Orthorhombic Cs3CuAu2Zr3N6 from first principles

This crystal was built from RbCuTiN2 (P-4m2; itself a randomly generated crystal) by replacing Rb by Cs, then replacing Ti by Zr, then replacing 66.7% of the Cu by Au in an ordered pattern.

PBEsol: plane-wave DFT (Quantum ESPRESSO), gave the structure
MACE-MPA-0: machine-learned potential, relaxed for itself

Computing times, on virtual CPUs of a shared server
Method | k-points | One run
PBEsol (Quantum ESPRESSO) | 7×5×7 | 4.7 min on 16 CPUs
MACE-MPA-0 | n/a | under 1 s on 1 CPU
One run is the wall time to compute the 15-atom cell from scratch, at fixed geometry with those k-points, plus any analysis of its bands, orbitals and charges, which differs between methods.

A machine-learned potential finds that this structure, once disturbed, distorts and gains at least 178 meV per atom.

The crystal is orthorhombic (C222). Its primitive cell in fractional coordinates:
a, b, c = 5.496, 6.83, 8.678 Å; α, β, γ = 90°, 71.54°, 90°
N 0.6434 0.6449 0.1788
N 0.0232 0.6449 0.4878
N 0.3333 0.6578 0.8333
N 0.8333 0.3422 0.8333
N 0.1778 0.3551 0.1788
N 0.4889 0.3551 0.4878
Zr 0.4971 0.5 0.0059
Zr 0.8333 0.5 0.3333
Zr 0.1696 0.5 0.6608
Au 0.9999 0.5 0.0003
Au 0.6668 0.5 0.6664
Cu 0.3333 0.5 0.3333
Cs 0.998 0 0.004
Cs 0.3333 0 0.3333
Cs 0.6687 0 0.6627

Band gap (eV): PBEsol gives 0.08
Formation energy (eV/atom): PBEsol gives −0.456, MACE-MPA-0 gives −0.338
Volume per atom (Å³): PBEsol gives 20.60, MACE-MPA-0 gives 21.74

At 0 K, MACE-MPA-0 finds it unstable, with imaginary vibration at the zone centre (down to 54i cm⁻¹).